Relaxed structures from a DFT study of gaseous CuCl; name: copper monochloride

They can include metastable forms and fragments. An ion may have rearranged or come apart. Learned potentials proposed many of the starting structures.

The cation of CuCl (1 Cl and 1 Cu atoms, charge +1, doublet), relaxed in ωB97X-D3(BJ):
2
pbc="F F F"
Cu 0.642 0.825 0.113
Cl -0.642 -0.825 -0.113

The anion of CuCl (1 Cl and 1 Cu atoms, charge -1, doublet), relaxed in ωB97X-D3(BJ):
2
pbc="F F F"
Cu 0.676 0.869 0.119
Cl -0.676 -0.869 -0.119
